Relaxed structures from a DFT study of interstitial O in amorphous In-Zn oxide (In:Zn = 2:1)

They can include metastable forms and reference structures, such as a clean host or a free molecule. Learned potentials proposed many of the starting structures, and made any amorphous part.

A periodic cell (In48O97Zn24), relaxed in r2SCAN:
169
Lattice="13.0123 0 0 0 13.0123 0 0 0 13.0123" pbc="T T T"
O 3.752 1.442 0.576
In 3.046 12.351 0.621
O 10.783 6.492 0.662
In 9.234 2.824 0.934
O 2.738 7.927 0.939
In 4.22 9.38 0.889
O 7.79 11.125 0.938
Zn 5.783 4.917 0.99
Zn 7.538 0.161 1.074
O 0.922 5.6 1.067
O 7.219 6.269 1.146
Zn 9.718 10.97 1.181
Zn 1.206 9.271 1.383
O 0.188 12.116 1.414
O 0.928 2.306 1.502
In 12.166 1.001 1.564
In 7.47 8.901 1.605
O 11.208 2.905 1.689
O 3.995 5.522 1.693
O 5.024 11.846 1.709
O 2.689 10.545 1.783
In 12.972 4.104 2.196
O 10.436 12.652 2.171
O 10.832 9.769 2.276
O 8.208 1.441 2.359
O 5.655 3.257 2.388
In 11.187 7.496 2.39
O 5.87 12.892 2.394
In 4.502 1.492 2.542
O 8.699 4.069 2.575
In 2.237 6.728 2.632
O 0.367 7.933 2.565
O 5.462 8.984 2.578
O 2.791 0.206 2.735
O 8.916 7.842 2.848
In 12.045 11.434 2.992
In 8.018 5.969 3.117
O 11.529 5.385 3.337
Zn 5.916 10.908 3.258
Zn 7.311 2.81 3.367
Zn 10.474 3.745 3.464
Zn 9.404 0.554 3.633
In 4.444 4.507 3.61
O 7.7 10.252 3.637
O 12.597 0.574 3.751
In 2.687 11.427 3.78
In 1.524 1.503 3.866
O 6.167 5.658 4.029
O 0.799 10.56 3.977
O 0.456 3.289 4.051
O 2.595 5.328 4.116
In 9.712 9.496 4.105
O 3.666 2.482 4.232
Zn 4.558 8.67 4.278
O 2.685 7.995 4.364
O 11.247 8.055 4.467
O 10.152 2.232 4.634
In 0.469 8.394 4.619
O 4.436 10.677 4.64
O 11.19 11.018 4.862
O 8.885 5.644 5.055
O 7.035 2.628 5.244
Zn 0.949 4.643 5.225
O 8.572 12.608 5.169
Zn 11.847 1.537 5.389
O 1.825 12.953 5.4
In 11.015 6.227 5.501
Zn 7.487 10.869 5.459
O 0.161 6.501 5.661
O 5.134 7.579 5.849
In 0.113 11.541 5.785
O 5.482 0.175 5.879
In 3.293 6.438 5.9
In 4.915 2.307 5.98
In 8.986 3.656 6.007
In 6.577 5.857 6.06
O 9.056 9.809 6.063
O 4.69 4.608 6.209
O 10.953 4.362 6.412
O 0.513 9.427 6.392
In 7.445 0.792 6.545
Zn 4.833 11.521 6.482
In 10.017 11.76 6.552
O 0.197 2.274 6.677
O 1.976 5.001 6.781
O 11.755 12.949 6.763
O 6.58 10.505 7.128
In 1.562 0.771 7.409
O 8.853 2.156 7.409
O 7.652 4.692 7.398
O 10.829 7.411 7.444
O 3.267 2.044 7.52
Zn 0.891 6.529 7.542
O 7.43 7.431 7.516
O 2.681 7.564 7.625
In 5.575 8.698 7.592
Zn 12.059 8.954 7.554
Zn 3.238 3.996 7.748
In 9.166 8.621 7.708
O 4.033 10.268 7.746
O 1.053 11.594 7.702
O 5.984 1.96 7.792
In 12.1 3.533 7.869
In 2.019 9.629 7.886
O 11.001 10.476 8.011
O 8.556 12.527 7.959
Zn 7.257 3.134 8.567
O 13.009 5.202 8.736
O 0.253 8.058 8.837
In 12.2 11.999 8.807
In 4.559 1.078 9.037
Zn 9.519 1.315 8.963
In 7.796 6.005 9.117
In 7.448 11.151 9.104
O 0.463 0.733 9.246
O 5.236 7.473 9.198
O 3.125 12.582 9.262
O 3.109 4.963 9.431
O 9.793 5.593 9.525
In 11.553 6.677 9.494
O 8.679 9.435 9.515
O 11.018 2.887 9.553
O 5.848 12.523 9.629
In 3.231 7.153 9.703
O 10.752 0.15 9.907
O 6.551 4.483 9.908
O 2.599 9.311 9.96
In 4.141 10.898 9.998
O 8.022 2.066 10.124
O 5.994 9.957 10.351
Zn 1.641 12.638 10.41
In 1.151 4.771 10.545
O 0.218 11.138 10.474
In 12.23 1.612 10.676
O 4.362 2.261 10.689
Zn 7.105 0.568 10.825
Zn 10.443 4.297 10.814
O 11.442 8.282 10.838
In 0.563 8.882 10.821
In 4.643 4.364 10.856
O 7.799 6.915 11.016
In 6.043 7.942 11.132
O 8.128 11.776 11.064
O 0.702 2.869 11.228
O 12.128 5.316 11.216
O 1.621 6.826 11.168
In 9.749 9.359 11.313
Zn 7.575 3.546 11.368
O 4.493 6.506 11.566
In 9.838 12.814 11.774
O 2.797 4.207 12.094
O 1.663 0.111 12.259
O 9.146 4.281 12.315
O 4.116 10.995 12.27
In 6.379 11.117 12.281
Zn 5.224 1.855 12.401
O 10.632 10.978 12.391
O 6.229 0.227 12.54
O 11.769 0.598 12.456
O 5.976 3.681 12.518
In 12.754 11.56 12.498
O 8.771 1.233 12.743
In 2.029 2.295 12.707
O 0.425 9.593 12.741
In 8.842 6.437 12.797
In 2.878 6.112 12.893
Zn 12.441 6.086 12.887
O 8.863 8.573 13.006
O 6.043 9.039 12.951

A periodic cell (In48O97Zn24), relaxed in HSE06:
169
Lattice="13.0123 0 0 0 13.0123 0 0 0 13.0123" pbc="T T T"
O 3.741 1.447 0.57
In 3.094 12.352 0.6
O 10.774 6.527 0.668
In 9.23 2.816 0.929
O 2.746 7.918 0.943
In 4.222 9.368 0.881
O 7.769 11.1 0.945
Zn 5.782 4.916 0.986
Zn 7.523 0.169 1.063
O 0.917 5.595 1.087
O 7.224 6.275 1.157
Zn 9.711 10.981 1.186
Zn 1.215 9.268 1.367
O 0.134 12.103 1.415
O 0.89 2.302 1.47
In 12.143 0.992 1.55
In 7.465 8.875 1.583
O 11.195 2.897 1.682
O 3.988 5.527 1.696
O 2.704 10.558 1.758
O 5.019 11.893 1.797
In 12.963 4.087 2.192
O 10.424 12.652 2.18
O 8.207 1.454 2.348
O 10.813 9.772 2.296
O 5.643 3.273 2.386
In 11.187 7.497 2.401
O 5.847 12.962 2.37
In 4.475 1.524 2.534
O 8.681 4.081 2.546
In 2.228 6.723 2.629
O 0.368 7.944 2.572
O 5.458 8.973 2.566
O 2.775 0.225 2.736
O 8.891 7.845 2.849
In 12.024 11.443 3.009
In 8.012 5.97 3.13
Zn 5.917 10.873 3.243
O 11.551 5.378 3.321
Zn 7.303 2.818 3.361
Zn 10.444 3.771 3.444
Zn 9.391 0.574 3.635
In 4.45 4.515 3.609
O 12.571 0.594 3.731
O 7.691 10.254 3.67
In 2.687 11.433 3.744
In 1.495 1.484 3.854
O 0.513 3.295 4.025
O 0.807 10.581 3.981
O 2.624 5.348 4.12
O 6.181 5.636 4.061
In 9.7 9.488 4.108
O 3.698 2.493 4.24
Zn 4.538 8.671 4.278
O 2.672 7.987 4.359
O 11.238 8.044 4.46
O 10.144 2.265 4.638
In 0.467 8.4 4.619
O 4.411 10.676 4.63
O 11.205 11.004 4.873
O 8.933 5.611 5.022
O 7.032 2.619 5.243
Zn 0.966 4.653 5.214
O 8.599 12.617 5.188
Zn 11.831 1.538 5.389
O 1.789 12.985 5.398
In 11.018 6.224 5.502
Zn 7.517 10.883 5.487
O 0.155 6.508 5.655
In 0.126 11.53 5.793
O 5.509 0.156 5.9
In 3.279 6.444 5.907
O 5.12 7.568 5.859
In 4.923 2.278 5.976
In 8.988 3.657 6.012
In 6.528 5.827 6.091
O 9.082 9.801 6.073
O 4.681 4.608 6.238
O 10.938 4.385 6.443
O 0.525 9.423 6.393
Zn 4.846 11.495 6.474
In 7.456 0.792 6.551
In 10.039 11.758 6.558
O 0.156 2.306 6.694
O 11.776 12.946 6.747
O 1.977 5.007 6.78
O 6.591 10.467 7.141
In 1.519 0.81 7.38
O 8.843 2.16 7.41
O 7.659 4.696 7.391
O 10.818 7.424 7.45
O 3.256 2.02 7.52
Zn 0.884 6.528 7.542
O 7.415 7.409 7.543
O 2.668 7.564 7.632
In 5.567 8.685 7.592
Zn 12.055 8.96 7.554
Zn 3.243 3.991 7.742
In 9.141 8.6 7.701
O 4.038 10.25 7.747
O 1.075 11.601 7.696
O 5.967 1.955 7.786
In 12.082 3.566 7.887
In 2.029 9.634 7.885
O 8.561 12.512 7.945
O 11.039 10.507 8.004
Zn 7.236 3.128 8.564
O 13.01 5.209 8.753
O 0.242 8.061 8.846
In 12.222 12.008 8.803
In 4.556 1.052 9.027
Zn 9.518 1.338 8.973
In 7.819 5.985 9.125
In 7.466 11.144 9.099
O 0.479 0.727 9.239
O 5.2 7.517 9.217
O 3.166 12.546 9.333
O 3.106 4.958 9.438
O 9.81 5.614 9.543
In 11.565 6.69 9.505
O 8.718 9.445 9.504
O 11.035 2.894 9.569
O 5.873 12.514 9.592
In 3.217 7.147 9.705
O 10.765 0.162 9.895
O 6.546 4.491 9.895
O 2.592 9.313 9.954
In 4.167 10.867 10.004
O 8.016 2.068 10.128
O 6.016 9.956 10.37
Zn 1.643 12.625 10.416
O 0.205 11.148 10.48
In 1.157 4.771 10.555
In 12.246 1.607 10.663
O 4.406 2.262 10.656
Zn 7.103 0.55 10.804
Zn 10.462 4.313 10.829
O 11.451 8.286 10.843
In 0.565 8.894 10.811
In 4.638 4.358 10.851
O 7.779 6.889 11.02
In 6.038 7.926 11.134
O 8.141 11.776 11.057
O 0.72 2.858 11.202
O 12.147 5.324 11.231
O 1.634 6.821 11.169
In 9.765 9.357 11.313
Zn 7.566 3.555 11.362
O 4.491 6.491 11.566
In 9.85 12.816 11.752
O 2.791 4.197 12.1
O 1.683 0.098 12.274
O 9.142 4.282 12.319
O 4.154 10.983 12.288
In 6.406 11.101 12.271
O 11.78 0.594 12.435
Zn 5.214 1.85 12.389
O 10.621 10.983 12.389
O 6.225 0.212 12.521
O 5.965 3.683 12.507
In 12.746 11.553 12.501
In 2.009 2.285 12.708
O 0.437 9.598 12.724
O 8.797 1.214 12.75
In 8.832 6.434 12.803
In 2.885 6.101 12.894
Zn 12.434 6.1 12.904
O 6.035 9.02 12.946
O 8.846 8.565 12.975

A periodic cell (In48O97Zn24, charge -1, net moment 1 μB), relaxed in r2SCAN:
169
Lattice="13.0123 0 0 0 13.0123 0 0 0 13.0123" pbc="T T T"
O 8.866 8.571 0.033
O 3.76 1.436 0.614
In 3.111 12.318 0.579
O 10.772 6.481 0.667
In 9.278 2.863 0.934
O 2.762 7.931 0.927
Zn 5.782 4.947 1.009
In 4.25 9.408 0.963
O 7.83 11.17 0.991
O 0.927 5.588 1.065
Zn 7.558 0.216 1.175
O 7.21 6.301 1.162
Zn 9.735 10.97 1.203
Zn 1.179 9.215 1.331
O 5.022 11.493 1.372
O 0.17 12.109 1.407
O 0.946 2.279 1.535
In 12.166 0.991 1.575
In 7.459 8.899 1.603
O 11.243 2.916 1.701
O 3.989 5.519 1.702
O 2.592 10.519 1.724
In 13.009 4.094 2.225
O 10.452 12.65 2.201
O 10.851 9.756 2.277
O 8.331 1.516 2.381
O 5.673 3.253 2.385
In 11.184 7.478 2.401
In 4.588 1.405 2.569
O 8.722 4.117 2.573
In 2.291 6.753 2.641
O 0.379 7.902 2.565
O 5.52 8.889 2.571
O 6.128 0.025 2.706
O 2.85 0.148 2.734
O 8.932 7.838 2.855
In 12.056 11.418 2.995
In 8.005 5.99 3.143
Zn 5.973 11.099 3.074
Zn 7.332 2.828 3.364
O 11.557 5.378 3.35
Zn 10.481 3.753 3.476
In 4.45 4.483 3.609
O 7.684 10.241 3.619
Zn 9.442 0.563 3.673
In 2.686 11.358 3.738
O 12.629 0.559 3.766
In 1.573 1.469 3.858
O 0.792 10.548 3.988
O 0.497 3.267 4.073
O 2.616 5.345 4.125
O 6.158 5.67 4.058
In 9.705 9.498 4.1
O 3.686 2.46 4.211
Zn 4.666 8.7 4.307
O 2.728 8.03 4.36
O 11.251 8.056 4.471
O 4.494 10.701 4.536
In 0.475 8.383 4.611
O 10.188 2.245 4.66
O 11.183 11.022 4.862
O 8.902 5.651 5.064
O 7.052 2.638 5.245
Zn 0.973 4.647 5.222
O 8.567 12.61 5.174
Zn 11.886 1.536 5.399
Zn 7.448 10.838 5.423
O 1.837 12.934 5.42
In 11.015 6.228 5.514
O 0.16 6.495 5.658
In 0.103 11.558 5.783
O 5.463 0.205 5.904
In 3.316 6.472 5.902
O 5.152 7.625 5.915
In 4.919 2.32 5.982
In 8.983 3.67 6.021
In 6.554 5.903 6.097
O 9.043 9.811 6.058
O 4.691 4.614 6.216
O 10.954 4.366 6.443
O 0.489 9.421 6.378
Zn 4.823 11.51 6.398
In 7.436 0.792 6.541
In 9.993 11.753 6.552
O 0.222 2.239 6.71
O 1.989 5.02 6.774
O 11.723 12.945 6.775
O 6.554 10.544 7.09
O 8.844 2.164 7.422
O 7.644 4.716 7.402
O 10.814 7.406 7.448
In 1.608 0.728 7.452
O 3.275 2.072 7.509
Zn 0.877 6.507 7.543
Zn 12.05 8.943 7.543
O 7.452 7.473 7.554
O 2.646 7.559 7.618
Zn 3.245 4.014 7.74
In 5.589 8.742 7.739
In 9.18 8.66 7.731
O 3.975 10.286 7.661
O 1.006 11.571 7.711
O 5.995 1.978 7.8
In 12.104 3.496 7.878
In 1.995 9.616 7.855
O 10.984 10.462 8.006
O 8.537 12.535 7.983
Zn 7.276 3.144 8.573
O 13.001 5.174 8.742
O 0.222 8.027 8.831
In 12.175 11.994 8.816
In 4.558 1.116 9.032
Zn 9.492 1.285 8.968
In 7.767 6.026 9.131
O 5.226 7.232 9.13
In 7.405 11.159 9.112
O 3.064 12.66 9.151
O 0.432 0.724 9.267
O 3.077 4.939 9.443
O 9.765 5.593 9.543
In 11.537 6.66 9.488
O 8.696 9.491 9.533
O 11.007 2.867 9.565
In 3.207 7.133 9.684
O 5.791 12.522 9.661
O 10.713 0.12 9.932
O 6.57 4.473 9.922
O 2.577 9.292 9.918
O 5.878 9.755 9.868
In 4.121 10.939 9.886
O 8.006 2.043 10.138
Zn 1.648 12.643 10.415
O 0.22 11.137 10.478
In 1.136 4.746 10.559
In 12.205 1.592 10.704
O 4.383 2.281 10.7
Zn 10.433 4.288 10.808
In 4.646 4.393 10.846
O 11.415 8.272 10.821
In 0.548 8.87 10.798
Zn 7.051 0.574 10.852
O 7.782 6.967 11.022
In 5.99 7.961 11.061
O 7.993 11.754 11.126
O 12.114 5.305 11.221
O 1.605 6.812 11.164
O 0.674 2.854 11.276
In 9.725 9.336 11.334
Zn 7.574 3.528 11.38
O 4.473 6.516 11.572
In 9.773 12.79 11.787
O 4.098 11.076 12.027
O 2.797 4.193 12.103
O 1.685 0.106 12.263
O 9.139 4.296 12.315
O 10.603 10.972 12.386
O 11.746 0.571 12.47
Zn 5.204 1.944 12.451
O 5.974 3.745 12.52
In 6.267 11.26 12.481
In 12.734 11.545 12.497
O 6.263 0.367 12.626
In 2.033 2.278 12.734
O 0.344 9.549 12.722
O 8.804 1.259 12.764
In 8.822 6.442 12.802
O 6.013 9.118 12.841
In 2.863 6.106 12.893
Zn 12.43 6.057 12.901

A periodic cell (In48O97Zn24, charge -1, net moment 1 μB), relaxed in HSE06:
169
Lattice="13.0123 0 0 0 13.0123 0 0 0 13.0123" pbc="T T T"
O 8.841 8.562 0.009
In 3.155 12.315 0.536
O 3.749 1.437 0.61
O 10.763 6.518 0.67
In 9.273 2.851 0.936
O 2.782 7.921 0.941
Zn 5.779 4.949 1.003
In 4.265 9.403 0.979
O 7.822 11.153 0.997
O 0.926 5.586 1.082
Zn 7.562 0.222 1.153
O 7.215 6.296 1.179
Zn 9.738 10.99 1.214
Zn 1.192 9.202 1.306
O 5.026 11.501 1.374
O 0.121 12.094 1.403
O 0.907 2.28 1.485
In 12.155 0.983 1.56
In 7.468 8.898 1.597
O 11.229 2.903 1.698
O 3.986 5.519 1.709
O 2.601 10.529 1.683
In 13.003 4.073 2.214
O 10.447 12.657 2.215
O 10.838 9.763 2.297
O 8.308 1.516 2.378
O 5.656 3.25 2.387
In 11.187 7.47 2.414
O 8.705 4.12 2.548
In 4.552 1.425 2.562
In 2.281 6.744 2.641
O 0.384 7.913 2.571
O 5.534 8.891 2.574
O 6.071 0.018 2.674
O 2.831 0.163 2.746
O 8.919 7.837 2.86
In 12.041 11.43 3.013
Zn 5.98 11.07 3.08
In 8.006 5.987 3.156
O 11.59 5.368 3.327
Zn 7.323 2.838 3.364
Zn 10.456 3.782 3.462
In 4.457 4.486 3.609
O 7.695 10.242 3.637
Zn 9.435 0.59 3.677
In 2.683 11.348 3.682
O 12.616 0.575 3.751
In 1.556 1.448 3.879
O 0.561 3.27 4.042
O 0.801 10.569 3.993
O 2.649 5.363 4.131
O 6.181 5.636 4.094
In 9.707 9.488 4.106
O 3.712 2.464 4.223
Zn 4.651 8.697 4.311
O 2.718 8.023 4.353
O 11.249 8.041 4.465
O 4.463 10.698 4.522
In 0.475 8.389 4.61
O 10.186 2.275 4.665
O 11.2 11.009 4.874
O 8.978 5.602 5.017
O 7.051 2.629 5.248
Zn 0.989 4.654 5.207
O 8.589 12.618 5.194
Zn 11.874 1.531 5.407
Zn 7.485 10.849 5.442
O 1.8 12.968 5.444
In 11.025 6.223 5.523
O 0.157 6.5 5.649
In 0.115 11.551 5.793
O 5.489 0.191 5.916
In 3.296 6.481 5.909
O 5.136 7.609 5.929
In 4.926 2.296 5.982
In 8.992 3.671 6.029
In 6.49 5.871 6.136
O 9.07 9.802 6.066
O 4.678 4.609 6.243
O 0.501 9.415 6.376
Zn 4.835 11.49 6.387
O 10.949 4.383 6.48
In 7.444 0.792 6.55
In 10.009 11.75 6.56
O 0.19 2.26 6.733
O 1.987 5.026 6.771
O 11.734 12.939 6.764
O 6.562 10.514 7.09
In 1.58 0.754 7.447
O 8.831 2.17 7.426
O 7.653 4.729 7.392
O 3.267 2.06 7.51
Zn 0.867 6.505 7.542
O 10.802 7.419 7.453
Zn 12.047 8.95 7.541
O 7.441 7.459 7.584
O 2.627 7.56 7.622
Zn 3.24 4.013 7.739
In 9.161 8.646 7.731
In 5.587 8.737 7.748
O 3.981 10.271 7.66
O 1.013 11.567 7.712
O 5.98 1.975 7.796
In 12.097 3.519 7.9
In 2.004 9.621 7.851
O 11.009 10.484 8.003
O 8.536 12.521 7.973
Zn 7.256 3.144 8.567
O 13.001 5.182 8.761
O 0.206 8.028 8.841
In 12.186 11.998 8.814
In 4.55 1.107 9.026
Zn 9.488 1.307 8.98
In 7.791 6.016 9.141
O 5.188 7.263 9.144
In 7.415 11.152 9.112
O 3.082 12.645 9.173
O 0.435 0.711 9.262
O 3.074 4.94 9.45
In 11.547 6.671 9.501
O 8.729 9.502 9.529
O 11.025 2.873 9.584
O 9.78 5.615 9.567
O 5.804 12.521 9.623
In 3.188 7.135 9.685
O 10.719 0.13 9.921
O 6.566 4.485 9.908
O 2.566 9.299 9.906
O 5.894 9.752 9.867
In 4.144 10.936 9.874
O 7.997 2.048 10.146
Zn 1.648 12.626 10.415
O 0.203 11.144 10.486
In 1.143 4.751 10.57
In 12.22 1.585 10.696
O 4.42 2.29 10.674
Zn 7.04 0.561 10.832
Zn 10.452 4.304 10.827
In 4.643 4.397 10.841
O 11.418 8.277 10.826
In 0.548 8.883 10.785
O 7.755 6.945 11.031
In 5.981 7.956 11.062
O 7.989 11.76 11.123
O 0.7 2.843 11.235
O 12.135 5.312 11.238
O 1.619 6.812 11.167
In 9.735 9.33 11.339
Zn 7.566 3.543 11.374
O 4.474 6.505 11.578
In 9.779 12.788 11.761
O 4.132 11.098 11.996
O 2.792 4.189 12.109
O 1.706 0.102 12.264
O 9.135 4.294 12.324
O 11.757 0.562 12.449
Zn 5.193 1.949 12.444
O 10.587 10.976 12.383
O 5.964 3.753 12.509
In 6.272 11.262 12.489
In 12.718 11.532 12.499
O 6.265 0.372 12.615
In 2.018 2.271 12.725
O 0.352 9.548 12.703
O 8.838 1.237 12.777
In 8.806 6.439 12.812
O 5.997 9.118 12.838
In 2.872 6.1 12.896
Zn 12.424 6.076 12.918

A periodic cell (In48O97Zn24, charge -1, net moment 1 μB), relaxed in HSE06:
169
Lattice="13.0123 0 0 0 13.0123 0 0 0 13.0123" pbc="T T T"
O 8.751 8.776 0.031
O 8.435 11.808 0.547
In 4.265 9.628 0.576
O 3.645 1.346 0.716
O 10.637 6.581 0.692
O 0.702 5.575 0.751
In 9.419 3.065 0.891
O 2.91 8.001 0.865
Zn 9.654 10.347 0.93
In 2.319 12.605 1.015
Zn 5.742 4.849 1.053
O 0.922 2.219 1.236
O 7.156 6.253 1.16
Zn 7.433 0.275 1.324
Zn 1.282 9.081 1.302
O 5.944 10.669 1.408
O 0.239 12.098 1.377
In 12.207 1.054 1.629
O 2.731 10.628 1.611
O 11.335 3.018 1.715
O 3.978 5.462 1.703
In 7.071 8.718 1.709
In 0.176 4.083 2.046
O 8.498 1.633 2.122
O 10.859 9.74 2.26
O 10.647 12.824 2.317
In 11.323 7.398 2.433
O 5.656 3.281 2.485
O 0.326 7.975 2.523
In 4.511 1.436 2.649
O 8.799 4.133 2.619
In 3.525 7.244 2.745
O 5.251 8.383 2.713
O 6.151 0.282 2.79
O 8.773 7.87 2.78
O 2.84 0.06 3.02
In 12.017 11.406 2.967
In 8.062 5.971 3.124
Zn 6.085 11.439 3.17
Zn 7.375 2.723 3.307
O 11.649 5.371 3.386
Zn 10.593 3.75 3.491
Zn 9.491 0.642 3.624
O 7.63 10.216 3.56
In 2.788 10.986 3.719
O 12.758 0.766 3.806
O 1.024 3.48 3.823
In 4.547 4.487 3.808
O 0.762 10.671 3.942
O 6.229 5.777 4.034
In 9.656 9.439 4.009
O 2.798 8.75 4.113
In 1.663 1.485 4.213
O 3.028 5.892 4.282
O 3.724 2.462 4.355
O 11.172 8.009 4.444
In 0.659 8.384 4.492
Zn 4.878 8.893 4.56
O 4.704 10.844 4.552
O 10.2 2.264 4.687
O 11.203 10.988 4.84
Zn 1.209 4.957 4.944
O 8.882 5.668 5.106
O 8.571 12.628 5.103
O 7.144 2.599 5.23
Zn 7.462 10.835 5.382
Zn 11.856 1.457 5.46
In 11.077 6.2 5.477
O 0.24 6.556 5.591
O 1.783 12.939 5.657
In 0.121 11.504 5.803
O 5.49 0.261 6.045
In 8.984 3.636 6.049
In 6.798 5.966 6.026
O 5.227 7.632 6.003
O 9.028 9.777 5.968
In 4.948 2.35 6.115
O 4.913 4.56 6.069
In 3.633 6.254 6.286
O 0.603 9.366 6.289
O 10.94 4.368 6.438
In 7.472 0.79 6.524
Zn 4.844 11.552 6.486
In 9.996 11.717 6.458
O 2.053 4.927 6.694
O 0.199 2.231 6.752
O 11.709 12.895 6.774
O 6.559 10.512 7.045
O 7.644 4.693 7.425
O 10.864 7.377 7.4
Zn 12.12 8.91 7.411
O 8.788 2.155 7.496
Zn 0.912 6.466 7.475
In 1.469 0.637 7.587
O 3.156 1.967 7.613
O 7.506 7.456 7.565
In 9.242 8.641 7.631
O 3.973 10.239 7.648
O 2.657 7.474 7.68
In 5.628 8.728 7.8
O 0.894 11.435 7.794
O 5.894 2.036 7.947
In 12.061 3.487 7.883
In 2 9.572 7.89
O 10.969 10.376 7.89
O 8.555 12.491 7.896
Zn 2.71 3.75 7.964
Zn 7.25 3.155 8.624
O 0.01 5.163 8.682
O 0.222 8.051 8.8
In 12.036 11.893 8.856
Zn 9.485 1.273 9.043
In 7.418 11.118 8.999
In 4.451 1.079 9.104
In 7.777 6.001 9.123
O 5.182 7.155 9.11
O 3.039 12.547 9.224
O 0.294 0.581 9.328
O 9.757 5.537 9.437
In 11.532 6.599 9.401
O 8.748 9.481 9.413
O 10.978 2.79 9.528
O 2.957 4.876 9.48
O 5.772 12.502 9.54
In 3.163 7.085 9.76
O 5.931 9.668 9.765
O 2.61 9.26 9.949
In 4.195 10.883 9.907
O 10.616 0.013 10.019
O 6.499 4.522 9.976
O 7.979 2.074 10.252
Zn 1.552 12.439 10.387
O 0.124 11.013 10.478
In 1.026 4.752 10.625
Zn 6.983 0.527 10.702
Zn 10.316 4.224 10.741
In 12.077 1.505 10.773
O 4.158 2.202 10.816
In 0.527 8.818 10.786
In 4.535 4.346 10.9
O 11.415 8.076 10.881
O 7.881 7.059 10.975
In 5.947 7.824 11
O 7.957 11.751 10.955
O 0.647 2.774 11.058
O 11.998 5.222 11.127
O 1.517 6.81 11.16
In 9.689 9.156 11.188
Zn 7.456 3.592 11.436
O 4.34 6.442 11.56
In 9.659 12.607 11.948
O 4.446 11.035 11.992
O 2.698 4.209 12.12
O 1.616 0.1 12.171
O 9.746 1.734 12.22
O 10.644 10.763 12.202
O 9.037 4.41 12.304
O 11.702 0.432 12.548
Zn 5.107 1.798 12.518
In 2.07 2.235 12.475
O 5.847 3.652 12.544
In 6.536 11.25 12.482
In 12.64 11.432 12.487
O 6.45 0.454 12.596
Zn 12.19 6.156 12.734
O 0.459 9.54 12.707
In 8.727 6.561 12.849
O 6.014 8.816 12.762
In 2.683 6.091 13.003
